Relaxed point defects in Ni12P5 (I4/m)

Each is one defect in a periodic cell, named by the atoms that it adds and removes. Nearby atoms may have rearranged, and its site needn't be the most stable one. Unless it was free, the lattice is the bulk crystal's, which may come from another functional.

One interstitial H atom (HNi12P5), relaxed in r2SCAN with the lattice free:
18
Lattice="0.1352 0.0739 -5.1396 -4.1723 4.3118 -7.6577 4.1726 4.0894 7.5272" pbc="T T T"
Ni -2.442 5.315 -8.844
Ni -0.81 1.6 -6.431
Ni -2.805 5.287 -6.238
Ni -0.405 5.467 -5.19
P -1.576 3.592 -5.092
Ni -0.937 1.708 -3.884
Ni 1.25 4.634 -3.166
P -0.458 5.956 -2.92
P 0.702 2.614 -2.44
Ni -1.016 3.945 -2.145
Ni 1.081 6.871 -1.489
P 1.747 5.009 -0.237
Ni 0.542 3.157 -0.132
H 1.685 2.114 0.327
Ni 2.91 3.156 0.961
Ni 1.088 6.902 1.042
P 4.292 4.156 2.36
Ni 2.604 3.262 3.545
